Relaxed structures from a DFT study of Li on Zn's site at the I1 stacking fault on (0001) in ZnO (P63mc)

They can include metastable forms and reference structures, such as a clean host or a free molecule. Learned potentials proposed many of the starting structures, and made any amorphous part.

A guest at one site (LiO108Zn107, charge -1), relaxed in r2SCAN:
216
Lattice="9.7068 -5.6042 0 0 11.2085 0 -1.6178 0.934 23.4646" pbc="T T T"
O 4.853 -2.802 1.966
O 8.087 -2.801 1.962
O 3.235 -0.002 1.962
O 6.469 0 1.966
O 1.617 2.802 1.957
O 4.855 2.803 1.962
O 8.088 2.802 1.966
O -0.002 5.605 1.962
O 3.237 5.605 1.962
O 6.472 5.604 1.966
O 1.617 8.405 1.966
O -0.001 11.206 1.962
Zn 6.471 -3.736 2.607
Zn 1.617 -0.935 2.605
Zn 4.852 -0.934 2.607
Zn 8.088 -0.934 2.605
Zn -0.001 1.868 2.596
Zn 3.235 1.868 2.597
Zn 6.47 1.868 2.607
Zn 1.617 4.67 2.597
Zn 4.853 4.67 2.605
Zn 8.089 4.67 2.607
Zn -0.001 7.472 2.607
Zn 3.235 7.472 2.607
O 6.471 -3.736 4.577
O 1.617 -0.935 4.575
O 4.853 -0.934 4.577
O 8.088 -0.934 4.574
O -0.002 1.867 4.563
O 3.236 1.867 4.563
O 6.47 1.868 4.577
O 1.617 4.672 4.563
O 4.853 4.67 4.575
O 8.089 4.67 4.577
O -0.001 7.472 4.577
O 3.235 7.472 4.577
Zn 4.853 -2.802 5.224
Zn 8.094 -2.804 5.222
Zn 0.001 0.005 5.222
Zn 3.234 0.005 5.222
Zn 6.471 0 5.223
Zn 1.617 2.802 5.21
Zn 4.848 2.801 5.222
Zn 8.088 2.802 5.224
Zn 0.003 5.6 5.222
Zn 3.231 5.6 5.222
Zn 6.47 5.604 5.223
Zn 1.617 8.407 5.223
O 4.853 -2.803 7.193
O 8.093 -2.802 7.184
O 0.002 0.003 7.184
O 3.232 0.003 7.184
O 6.468 0.001 7.192
O 1.617 2.802 7.161
O 4.848 2.803 7.184
O 8.088 2.802 7.193
O 0.001 5.599 7.184
O 3.233 5.599 7.184
O 6.473 5.605 7.192
O 1.617 8.403 7.192
Zn 6.479 -3.732 7.835
Zn 1.617 -0.931 7.833
Zn 4.844 -0.929 7.835
Zn 8.091 -0.936 7.833
Zn 6.462 1.873 7.835
Zn 4.85 4.668 7.832
Zn 8.097 4.675 7.835
Zn -0.001 7.462 7.835
Zn 3.235 7.462 7.835
Zn 0.018 1.879 7.87
Zn 3.216 1.879 7.87
Zn 1.617 4.648 7.87
O 6.474 -3.728 9.804
O 4.844 -0.936 9.804
O 8.076 -0.927 9.802
O -0.004 1.866 9.799
O 3.238 1.866 9.799
O 6.468 1.876 9.804
O 1.617 4.674 9.799
O 4.865 4.677 9.802
O 8.097 4.668 9.804
O -0.006 7.465 9.804
O 3.241 7.465 9.804
O 1.617 10.26 9.802
Zn 4.853 -2.802 10.43
Zn 8.132 -2.808 10.421
Zn 0.016 0.04 10.421
Zn 3.219 0.04 10.421
Zn 6.461 0.005 10.425
Li 1.617 2.802 10.43
Zn 4.809 2.796 10.421
Zn 8.089 2.802 10.43
Zn 0.026 5.569 10.421
Zn 3.208 5.569 10.421
Zn 6.481 5.61 10.425
Zn 1.617 8.395 10.425
O 4.853 -2.803 12.418
O 8.082 -2.798 12.417
O 3.234 -0.009 12.417
O 6.464 0.004 12.414
O 1.617 2.801 12.421
O 4.86 2.807 12.417
O 8.089 2.801 12.418
O -0.008 5.607 12.417
O 3.243 5.607 12.417
O 6.478 5.608 12.415
O 1.617 8.397 12.414
O 0.001 11.199 12.417
Zn 8.1 -4.665 13.026
Zn 6.472 -1.865 13.028
Zn 4.842 0.94 13.025
Zn 8.087 0.93 13.028
Zn 1.617 0.966 13
Zn 0.028 3.719 13
Zn 3.207 3.719 13
Zn 6.47 3.739 13.028
Zn 1.617 6.525 13.025
Zn 4.855 6.535 13.028
Zn 0.003 9.339 13.028
Zn 3.232 9.339 13.028
O 8.089 -4.671 15.016
O 6.468 -1.867 15.017
O 1.617 0.928 15.01
O 4.853 0.934 15.015
O 8.086 0.935 15.017
O -0.005 3.738 15.011
O 3.24 3.738 15.01
O 6.474 3.737 15.017
O 1.617 6.537 15.016
O 4.856 6.539 15.017
O 0 9.337 15.017
O 3.235 9.337 15.017
Zn 4.853 -2.803 15.631
Zn 8.092 -2.8 15.624
Zn 0.004 0 15.624
Zn 3.231 0 15.624
Zn 6.469 0.001 15.631
Zn 1.618 2.801 15.605
Zn 4.85 2.804 15.624
Zn 8.089 2.801 15.631
Zn -0.001 5.6 15.624
Zn 3.236 5.6 15.624
Zn 6.473 5.605 15.631
Zn 1.618 8.403 15.631
O 4.853 -2.803 17.618
O 8.088 -2.803 17.614
O 3.236 -0.001 17.614
O 6.471 0 17.618
O 1.618 2.802 17.603
O 4.854 2.802 17.614
O 8.089 2.802 17.618
O -0.001 5.605 17.614
O 3.236 5.605 17.614
O 6.471 5.604 17.617
O 1.618 8.406 17.617
O -0.001 11.207 17.614
Zn 8.09 -4.67 18.233
Zn 3.235 -1.867 18.235
Zn 6.472 -1.869 18.235
Zn 1.618 0.936 18.227
Zn 4.852 0.934 18.233
Zn 8.09 0.933 18.235
Zn 0.002 3.734 18.227
Zn 3.233 3.734 18.227
Zn 6.47 3.735 18.235
Zn 1.618 6.536 18.233
Zn 4.853 6.537 18.235
Zn 0 9.341 18.235
O 8.089 -4.671 20.217
O 3.235 -1.868 20.218
O 6.471 -1.868 20.218
O 1.618 0.934 20.213
O 4.852 0.934 20.217
O 8.088 0.934 20.218
O 0 3.735 20.213
O 3.235 3.736 20.212
O 6.471 3.736 20.218
O 1.618 6.538 20.217
O 4.853 6.538 20.218
O 0 9.34 20.218
Zn 4.853 -2.803 20.844
Zn 8.09 -2.802 20.84
Zn 0.001 0 20.841
Zn 3.234 0 20.842
Zn 6.47 0 20.843
Zn 1.618 2.801 20.839
Zn 4.852 2.802 20.842
Zn 8.089 2.802 20.844
Zn 0 5.603 20.84
Zn 3.235 5.603 20.841
Zn 6.471 5.604 20.843
Zn 1.618 8.406 20.843
O 8.088 -2.803 22.82
O 0 -0.001 22.82
O 3.236 -0.001 22.821
O 6.47 0 22.821
O 1.619 2.801 22.818
O 4.854 2.802 22.821
O 8.089 2.803 22.822
O 0 5.605 22.82
O 3.236 5.604 22.82
O 6.47 5.603 22.822
O 1.618 8.407 22.822
O 4.852 8.406 22.822
Zn 0 3.736 23.449
Zn 3.235 -1.868 23.457
Zn 6.47 -1.868 23.453
Zn 1.618 0.933 23.453
Zn 4.853 0.934 23.456
Zn 8.088 0.934 23.453
Zn 3.236 3.736 23.453
Zn 6.47 3.736 23.457
Zn 1.618 6.538 23.453
Zn 4.853 6.538 23.456
Zn 8.089 6.537 23.453
Zn 0 9.34 23.456

A guest at one site (LiO108Zn107, charge -1), relaxed in r2SCAN:
216
Lattice="9.7068 -5.6042 0 0 11.2085 0 -1.6178 0.934 23.4646" pbc="T T T"
O 4.853 -2.802 1.962
O 8.088 -2.802 1.963
O 0 0 1.961
O 3.236 0 1.959
O 6.471 0 1.962
O 1.618 2.802 1.961
O 4.854 2.802 1.962
O 8.089 2.802 1.963
O 0 5.604 1.964
O 3.236 5.604 1.963
O 6.471 5.605 1.964
O 1.618 8.406 1.962
Zn 6.471 -3.736 2.597
Zn 1.618 -0.934 2.593
Zn 4.854 -0.934 2.595
Zn 8.089 -0.934 2.597
Zn 0 1.868 2.593
Zn 3.236 1.868 2.593
Zn 6.471 1.868 2.597
Zn 1.618 4.67 2.595
Zn 4.854 4.67 2.597
Zn 8.089 4.67 2.595
Zn 0 7.472 2.597
Zn 3.236 7.472 2.597
O 6.471 -3.736 4.572
O 1.618 -0.935 4.567
O 4.854 -0.934 4.569
O 8.089 -0.934 4.572
O -0.001 1.869 4.567
O 3.237 1.869 4.567
O 6.472 1.868 4.571
O 1.618 4.671 4.57
O 4.854 4.67 4.572
O 8.089 4.67 4.57
O 0 7.472 4.572
O 3.236 7.472 4.571
Zn 4.853 -2.801 5.213
Zn 8.09 -2.802 5.211
Zn 0.001 0 5.207
Zn 3.235 0 5.207
Zn 6.471 0 5.213
Zn 1.618 2.802 5.207
Zn 4.853 2.802 5.212
Zn 8.09 2.803 5.212
Zn 0.001 5.604 5.212
Zn 3.236 5.604 5.212
Zn 6.472 5.604 5.212
Zn 1.618 8.407 5.212
O 4.852 -2.801 7.183
O 8.089 -2.802 7.181
O 0.001 0.001 7.174
O 3.234 0.001 7.174
O 6.47 0.001 7.183
O 1.618 2.801 7.174
O 4.854 2.802 7.181
O 8.091 2.803 7.183
O 0 5.602 7.183
O 3.236 5.602 7.183
O 6.473 5.605 7.183
O 1.618 8.406 7.181
Zn 6.471 -3.735 7.828
Zn 1.618 -0.931 7.828
Zn 4.848 -0.931 7.831
Zn 8.088 -0.934 7.828
Zn 0.003 1.866 7.828
Zn 3.233 1.866 7.828
Zn 6.472 1.869 7.828
Zn 1.618 4.663 7.831
Zn 4.855 4.67 7.828
Zn 8.095 4.674 7.831
Zn 0.001 7.471 7.828
Zn 3.235 7.471 7.828
O 6.467 -3.733 9.796
O 4.847 -0.93 9.793
O 8.084 -0.932 9.796
O -0.002 1.869 9.787
O 3.238 1.869 9.787
O 6.475 1.871 9.796
O 1.618 4.662 9.793
O 4.859 4.672 9.796
O 8.096 4.674 9.793
O 0.001 7.467 9.796
O 3.235 7.467 9.796
O 1.618 10.272 9.788
Zn 4.848 -2.795 10.442
Zn 8.093 -2.804 10.44
Zn 6.462 0.001 10.442
Zn 4.85 2.8 10.44
Zn 8.095 2.809 10.442
Zn 0.004 5.595 10.442
Zn 3.232 5.595 10.442
Zn 6.481 5.606 10.442
Zn 1.618 8.411 10.44
Zn 0.017 0.01 10.483
Zn 3.219 0.01 10.483
Zn 1.618 2.782 10.483
O 8.078 -2.796 12.414
O 3.236 -0.001 12.416
O 6.469 0.007 12.417
O 1.618 2.802 12.416
O 4.864 2.808 12.414
O 8.096 2.8 12.417
O -0.005 5.598 12.417
O 3.241 5.598 12.417
O 6.474 5.611 12.417
O 1.618 8.393 12.414
O 4.846 8.404 12.417
O -0.001 11.207 12.416
Zn 8.132 -4.677 13.032
Zn 6.463 -1.864 13.037
Zn 3.22 -1.829 13.032
Zn 4.811 0.927 13.032
Zn 8.089 0.933 13.041
Zn 0.027 3.702 13.032
Zn 3.209 3.702 13.032
Zn 6.479 3.74 13.037
Zn 1.618 6.528 13.037
Zn 4.853 6.538 13.041
Zn 0.016 9.38 13.032
Li 1.618 0.933 13.053
O 6.471 -1.869 15.021
O 1.618 0.934 15.029
O 4.86 0.934 15.022
O 8.089 0.933 15.024
O -0.004 3.741 15.022
O 3.24 3.742 15.022
O 6.471 3.736 15.021
O 1.618 6.538 15.021
O 4.853 6.538 15.024
O 8.082 6.538 15.022
O -0.003 9.333 15.022
O 3.239 9.333 15.022
Zn 4.851 -2.8 15.635
Zn 8.093 -2.805 15.63
Zn 0.027 0.015 15.599
Zn 3.208 0.015 15.599
Zn 6.468 0 15.635
Zn 1.618 2.77 15.599
Zn 4.849 2.799 15.63
Zn 8.091 2.804 15.635
Zn 0.001 5.601 15.635
Zn 3.235 5.601 15.635
Zn 6.474 5.604 15.635
Zn 1.618 8.41 15.63
O 4.855 -2.804 17.623
O 8.088 -2.802 17.621
O 3.241 -0.004 17.612
O 6.474 -0.001 17.623
O 1.618 2.808 17.612
O 4.855 2.803 17.621
O 8.087 2.8 17.623
O 0 5.606 17.623
O 3.236 5.606 17.623
O 6.469 5.603 17.623
O 1.618 8.404 17.621
O -0.005 11.205 17.612
Zn 8.093 -4.673 18.228
Zn 3.236 -1.864 18.228
Zn 6.472 -1.869 18.236
Zn 1.618 0.934 18.205
Zn 4.849 0.932 18.228
Zn 8.089 0.934 18.238
Zn 0.004 3.733 18.228
Zn 3.232 3.733 18.228
Zn 6.471 3.735 18.236
Zn 1.618 6.539 18.236
Zn 4.854 6.538 18.238
Zn 0 9.345 18.228
O 8.089 -4.67 20.218
O 3.236 -1.869 20.218
O 6.471 -1.868 20.223
O 1.618 0.934 20.204
O 4.854 0.934 20.218
O 8.089 0.934 20.224
O 0 3.736 20.218
O 3.236 3.736 20.218
O 6.472 3.736 20.223
O 1.618 6.538 20.223
O 4.853 6.538 20.224
O 0 9.339 20.218
Zn 4.852 -2.801 20.84
Zn 8.09 -2.803 20.838
Zn 0.003 0.002 20.831
Zn 3.233 0.002 20.831
Zn 6.47 0.001 20.84
Zn 1.618 2.798 20.831
Zn 4.853 2.801 20.838
Zn 8.091 2.803 20.84
Zn 0 5.602 20.84
Zn 3.236 5.602 20.84
Zn 6.473 5.605 20.84
Zn 1.618 8.407 20.838
O 4.853 -2.802 22.824
O 8.089 -2.802 22.822
O 0.001 0 22.817
O 3.236 0 22.817
O 6.471 0 22.824
O 1.618 2.801 22.817
O 4.854 2.802 22.822
O 8.089 2.802 22.824
O 0 5.604 22.824
O 3.236 5.604 22.824
O 6.471 5.604 22.824
O 1.618 8.407 22.822
Zn 3.236 -1.867 23.447
Zn 6.472 -1.868 23.448
Zn -1.616 0.933 23.446
Zn 1.618 0.934 23.444
Zn 4.852 0.934 23.447
Zn 0.002 3.735 23.446
Zn 3.235 3.735 23.447
Zn 6.471 3.736 23.449
Zn -1.618 6.538 23.449
Zn 1.618 6.539 23.449
Zn 4.854 6.538 23.449
Zn 0.001 9.342 23.447

A guest at one site (LiO108Zn107, charge -1), relaxed in r2SCAN:
216
Lattice="9.7068 -5.6042 0 0 11.2085 0 -1.6178 0.934 23.4646" pbc="T T T"
Zn 4.854 -2.802 0.001
Zn 8.09 -2.803 0.001
Zn 0 0 -0.001
Zn 6.472 0 -0.001
Zn 8.089 2.801 0.001
Zn 0.001 5.604 0.001
Zn 3.236 5.604 -0.001
Zn 6.471 5.604 0.001
Zn 1.618 8.407 0.001
O 4.854 -2.802 1.971
O 8.089 -2.803 1.971
O 0 0 1.968
O 3.236 -0.002 1.957
O 6.472 0 1.968
O 1.617 2.803 1.956
O 4.855 2.803 1.957
O 8.089 2.802 1.971
O 0 5.604 1.971
O 3.236 5.604 1.968
O 6.471 5.604 1.971
O 1.618 8.406 1.971
Zn 6.471 -3.736 2.618
Zn 1.622 -0.93 2.615
Zn 4.849 -0.93 2.615
Zn 8.089 -0.934 2.616
Zn 0.006 1.87 2.615
Zn 3.236 1.868 2.604
Zn 6.466 1.87 2.616
Zn 1.619 4.664 2.615
Zn 4.852 4.665 2.615
Zn 8.09 4.67 2.616
Zn 0 7.472 2.618
Zn 3.236 7.471 2.616
O 6.471 -3.736 4.586
O 1.62 -0.93 4.578
O 4.852 -0.93 4.578
O 8.091 -0.935 4.585
O 0.005 1.868 4.578
O 3.236 1.868 4.555
O 6.467 1.868 4.578
O 1.621 4.666 4.578
O 4.851 4.666 4.578
O 8.087 4.669 4.585
O 0 7.472 4.586
O 3.236 7.475 4.585
Zn 4.853 -2.792 5.228
Zn 8.098 -2.807 5.228
Zn 0.003 0.002 5.225
Zn 6.468 0.002 5.225
Zn 8.081 2.798 5.228
Zn 0.009 5.599 5.228
Zn 3.236 5.6 5.225
Zn 6.463 5.599 5.228
Zn 1.618 8.416 5.228
Zn 3.236 0.022 5.264
Zn 1.637 2.791 5.264
Zn 4.834 2.791 5.264
O 4.859 -2.796 7.198
O 8.091 -2.81 7.198
O 3.235 -0.003 7.193
O 6.483 -0.007 7.195
O 1.615 2.804 7.193
O 4.856 2.804 7.193
O 8.086 2.795 7.198
O 0.008 5.606 7.198
O 3.236 5.618 7.194
O 6.463 5.606 7.198
O 1.612 8.413 7.198
O -0.012 11.202 7.195
Zn 6.471 -3.736 7.822
Zn 1.644 -0.9 7.812
Zn 4.827 -0.9 7.812
Zn 8.097 -0.939 7.817
Zn 0.042 1.874 7.812
Li 3.236 1.868 7.82
Zn 6.429 1.874 7.812
Zn 1.634 4.63 7.812
Zn 4.837 4.63 7.812
Zn 8.08 4.666 7.817
Zn 0 7.472 7.822
Zn 3.235 7.482 7.817
O 6.471 -3.736 9.804
O 4.857 -0.939 9.801
O 8.089 -0.934 9.801
O -0.006 1.868 9.801
O 3.236 1.868 9.798
O 6.477 1.868 9.801
O 1.615 4.676 9.801
O 4.856 4.676 9.801
O 8.089 4.67 9.801
O 0 7.472 9.804
O 3.236 7.473 9.801
O 1.614 10.269 9.801
Zn 4.852 -2.798 10.416
Zn 8.093 -2.803 10.416
Zn 0.004 0.002 10.411
Zn 3.235 0.035 10.379
Zn 6.467 0.002 10.411
Zn 1.647 2.785 10.379
Zn 4.824 2.785 10.379
Zn 8.085 2.801 10.416
Zn 0.003 5.602 10.416
Zn 3.236 5.6 10.411
Zn 6.469 5.602 10.416
Zn 1.619 8.41 10.416
O 8.086 -2.8 12.41
O 0 0 12.408
O 3.235 -0.006 12.399
O 6.471 0 12.408
O 1.613 2.805 12.399
O 4.858 2.805 12.399
O 8.092 2.804 12.41
O -0.003 5.606 12.41
O 3.236 5.604 12.408
O 6.474 5.606 12.41
O 1.618 8.403 12.41
O 4.853 8.403 12.41
Zn 8.092 -4.669 13.024
Zn 3.236 -1.864 13.018
Zn 6.469 -1.866 13.023
Zn 1.625 0.938 13.008
Zn 4.846 0.938 13.008
Zn 8.086 0.935 13.023
Zn 0.003 3.734 13.018
Zn 3.236 3.728 13.008
Zn 6.468 3.734 13.018
Zn 1.618 6.535 13.023
Zn 4.853 6.535 13.023
Zn 0.002 9.342 13.023
O 8.089 -4.67 15.01
O 6.47 -1.868 15.01
O 1.618 0.934 15.002
O 4.853 0.934 15.001
O 8.088 0.935 15.01
O -0.001 3.737 15.008
O 3.235 3.735 15.002
O 6.472 3.737 15.008
O 1.617 6.537 15.01
O 4.853 6.537 15.01
O 0.001 9.34 15.01
O 3.235 9.339 15.008
Zn 8.089 -2.801 15.627
Zn 0.003 0.002 15.625
Zn 3.236 0.001 15.621
Zn 6.468 0.002 15.625
Zn 1.618 2.802 15.621
Zn 4.853 2.802 15.621
Zn 8.089 2.803 15.628
Zn -0.001 5.604 15.628
Zn 3.236 5.601 15.625
Zn 6.472 5.603 15.627
Zn 1.619 8.406 15.627
Zn 4.852 8.406 15.628
O 4.853 -2.802 17.611
O 8.089 -2.802 17.611
O 0 0 17.609
O 3.236 0 17.606
O 6.471 0 17.609
O 1.618 2.802 17.607
O 4.854 2.802 17.606
O 8.089 2.802 17.611
O 0 5.605 17.611
O 3.236 5.604 17.609
O 6.471 5.604 17.611
O 1.618 8.406 17.611
Zn 8.089 -4.671 18.235
Zn 3.236 -1.867 18.236
Zn 6.471 -1.868 18.236
Zn 1.619 0.934 18.233
Zn 4.853 0.934 18.234
Zn 8.088 0.934 18.236
Zn 0.001 3.736 18.234
Zn 3.236 3.735 18.233
Zn 6.471 3.736 18.236
Zn 1.618 6.538 18.235
Zn 4.853 6.538 18.236
Zn 0 9.34 18.236
O 8.089 -4.671 20.214
O 3.236 -1.869 20.215
O 6.47 -1.868 20.215
O 1.618 0.933 20.212
O 4.854 0.934 20.213
O 8.088 0.934 20.215
O -0.001 3.736 20.213
O 3.237 3.736 20.212
O 6.472 3.736 20.215
O 1.618 6.539 20.214
O 4.854 6.538 20.215
O 0 9.339 20.215
Zn 4.853 -2.802 20.85
Zn 8.088 -2.803 20.846
Zn 0 -0.001 20.846
Zn 3.236 -0.001 20.846
Zn 6.471 0 20.849
Zn 1.618 2.802 20.842
Zn 4.854 2.801 20.846
Zn 8.089 2.802 20.85
Zn 0 5.605 20.846
Zn 3.236 5.604 20.846
Zn 6.471 5.604 20.849
Zn 1.618 8.406 20.849
O 4.854 -2.802 22.824
O 8.087 -2.803 22.82
O 3.238 -0.001 22.82
O 6.472 -0.001 22.824
O 1.618 2.802 22.815
O 4.856 2.801 22.82
O 8.089 2.802 22.824
O 0 5.606 22.82
O 3.236 5.606 22.82
O 6.47 5.603 22.824
O 1.618 8.407 22.824
O -0.002 11.207 22.82
Zn 1.618 0.933 23.455
Zn 0 3.736 23.454
Zn 3.236 3.736 23.455

A guest at one site (LiO108Zn107, charge -1), relaxed in r2SCAN:
216
Lattice="9.7068 -5.6042 0 0 11.2085 0 -1.6178 0.934 23.4646" pbc="T T T"
O 4.854 -2.802 1.966
O 8.089 -2.802 1.967
O 0.001 0 1.965
O 3.236 0 1.96
O 6.471 0 1.965
O 1.619 2.802 1.96
O 4.854 2.802 1.96
O 8.089 2.802 1.966
O 0.001 5.604 1.967
O 3.236 5.604 1.965
O 6.472 5.604 1.966
O 1.618 8.406 1.966
Zn 6.471 -3.736 2.592
Zn 1.62 -0.933 2.589
Zn 4.853 -0.933 2.59
Zn 8.089 -0.934 2.591
Zn 0.002 1.868 2.589
Zn 3.237 1.868 2.587
Zn 6.47 1.868 2.59
Zn 1.619 4.669 2.589
Zn 4.854 4.669 2.589
Zn 8.09 4.67 2.591
Zn 0 7.473 2.592
Zn 3.236 7.472 2.591
O 6.471 -3.737 4.571
O 1.619 -0.935 4.569
O 4.854 -0.934 4.569
O 8.089 -0.934 4.57
O 0 1.868 4.568
O 3.237 1.867 4.567
O 6.472 1.868 4.569
O 1.619 4.671 4.568
O 4.855 4.67 4.568
O 8.089 4.67 4.57
O 0.001 7.473 4.571
O 3.237 7.473 4.57
Zn 4.854 -2.802 5.205
Zn 8.089 -2.802 5.201
Zn 0.001 -0.001 5.201
Zn 3.237 -0.001 5.201
Zn 6.471 0 5.204
Zn 1.619 2.802 5.198
Zn 4.855 2.802 5.201
Zn 8.089 2.802 5.204
Zn 0 5.604 5.201
Zn 3.237 5.604 5.201
Zn 6.472 5.604 5.204
Zn 1.619 8.406 5.204
O 4.854 -2.802 7.179
O 8.088 -2.802 7.175
O 3.236 -0.002 7.175
O 6.47 0 7.178
O 1.619 2.802 7.172
O 4.856 2.802 7.175
O 8.089 2.802 7.179
O -0.001 5.605 7.175
O 3.238 5.605 7.175
O 6.473 5.604 7.178
O 1.618 8.405 7.178
O 0.001 11.206 7.175
Zn 6.472 -3.736 7.82
Zn 1.618 -0.935 7.817
Zn 4.853 -0.934 7.82
Zn 8.089 -0.934 7.817
Zn 0 1.867 7.811
Zn 3.237 1.867 7.811
Zn 6.471 1.868 7.82
Zn 1.618 4.67 7.811
Zn 4.854 4.67 7.817
Zn 8.09 4.67 7.82
Zn 0 7.471 7.82
Zn 3.236 7.471 7.82
O 6.472 -3.736 9.79
O 4.853 -0.934 9.791
O 8.088 -0.934 9.786
O -0.001 1.867 9.778
O 3.238 1.867 9.778
O 6.472 1.868 9.791
O 1.618 4.672 9.778
O 4.855 4.67 9.787
O 8.09 4.67 9.79
O 0 7.471 9.79
O 3.237 7.471 9.79
O 1.618 10.273 9.787
Zn 4.854 -2.803 10.438
Zn 8.095 -2.802 10.436
Zn 0.004 0.003 10.436
Zn 3.233 0.003 10.437
Zn 6.472 0 10.437
Zn 1.618 2.802 10.425
Zn 4.849 2.802 10.437
Zn 8.09 2.802 10.438
Zn 0.002 5.599 10.436
Zn 3.234 5.599 10.436
Zn 6.472 5.604 10.437
Zn 1.618 8.406 10.437
O 4.854 -2.803 12.412
O 8.094 -2.804 12.404
O 0.002 0.004 12.404
O 3.234 0.004 12.404
O 6.474 -0.002 12.41
O 1.618 2.802 12.381
O 4.849 2.801 12.404
O 8.089 2.802 12.412
O 0.003 5.6 12.404
O 3.233 5.6 12.404
O 6.469 5.602 12.41
O 1.618 8.409 12.41
Zn 8.092 -4.669 13.051
Zn 3.236 -1.859 13.054
Zn 6.481 -1.874 13.054
Zn 4.851 0.935 13.052
Zn 8.098 0.928 13.054
Zn 1.618 0.956 13.091
Zn 0.02 3.724 13.091
Zn 3.216 3.724 13.091
Zn 6.463 3.731 13.054
Zn 1.618 6.534 13.051
Zn 4.845 6.532 13.054
Zn 0.001 9.35 13.054
O 3.241 -1.863 15.025
O 6.474 -1.877 15.025
O 1.618 0.931 15.021
O 4.865 0.927 15.021
O 8.097 0.935 15.025
O -0.003 3.737 15.021
O 3.238 3.737 15.021
O 6.469 3.728 15.025
O 4.845 6.539 15.025
O 8.077 6.531 15.021
O 1.618 6.551 15.021
O -0.006 9.346 15.025
Zn 4.853 -2.803 15.649
Zn 8.131 -2.797 15.639
Zn 0.026 0.033 15.639
Zn 3.209 0.033 15.639
Zn 6.48 -0.006 15.644
Zn 4.811 2.807 15.639
Zn 8.089 2.801 15.649
Zn 0.016 5.564 15.639
Zn 3.22 5.564 15.639
Zn 6.462 5.598 15.644
Zn 1.618 8.416 15.644
Li 1.618 2.802 15.65
O 4.854 -2.802 17.632
O 8.082 -2.803 17.629
O 3.24 -0.006 17.629
O 6.472 -0.001 17.628
O 1.618 2.802 17.632
O 4.861 2.801 17.629
O 8.089 2.802 17.632
O -0.003 5.61 17.629
O 3.239 5.61 17.629
O 6.471 5.604 17.628
O 1.618 8.406 17.628
O -0.004 11.202 17.629
Zn 8.093 -4.668 18.237
Zn 3.235 -1.865 18.242
Zn 6.475 -1.869 18.242
Zn 4.85 0.936 18.237
Zn 8.091 0.931 18.242
Zn 1.618 0.966 18.205
Zn 0.028 3.72 18.205
Zn 3.208 3.72 18.205
Zn 6.468 3.735 18.242
Zn 1.618 6.534 18.237
Zn 4.852 6.535 18.242
Zn 0.002 9.343 18.242
O 6.469 -1.867 20.231
O 1.618 0.928 20.219
O 4.855 0.933 20.228
O 8.088 0.935 20.231
O -0.005 3.739 20.219
O 3.241 3.739 20.219
O 6.474 3.737 20.231
O 1.618 6.54 20.228
O 4.855 6.54 20.231
O 8.088 6.537 20.228
O 0 9.338 20.231
O 3.236 9.338 20.231
Zn 4.854 -2.802 20.845
Zn 8.094 -2.8 20.835
Zn 0.004 0.003 20.835
Zn 3.232 0.003 20.835
Zn 6.471 0 20.844
Zn 1.618 2.802 20.812
Zn 4.849 2.804 20.835
Zn 8.089 2.802 20.845
Zn 0.001 5.599 20.835
Zn 3.236 5.599 20.835
Zn 6.472 5.604 20.844
Zn 1.618 8.405 20.844
O 4.854 -2.802 22.832
O 8.089 -2.803 22.826
O 0 0 22.826
O 3.237 0 22.825
O 6.472 0 22.831
O 1.618 2.802 22.812
O 4.855 2.802 22.825
O 8.09 2.802 22.832
O 0.001 5.605 22.826
O 3.236 5.605 22.826
O 6.471 5.604 22.831
O 1.618 8.407 22.831
Zn 3.236 -1.866 23.447
Zn 6.473 -1.869 23.448
Zn -1.616 0.934 23.445
Zn 1.618 0.938 23.438
Zn 4.853 0.935 23.445
Zn 0.004 3.734 23.438
Zn 3.233 3.734 23.438
Zn 6.47 3.735 23.447
Zn -1.616 6.537 23.448
Zn 1.619 6.537 23.445
Zn 4.853 6.537 23.447
Zn 0.001 9.342 23.447
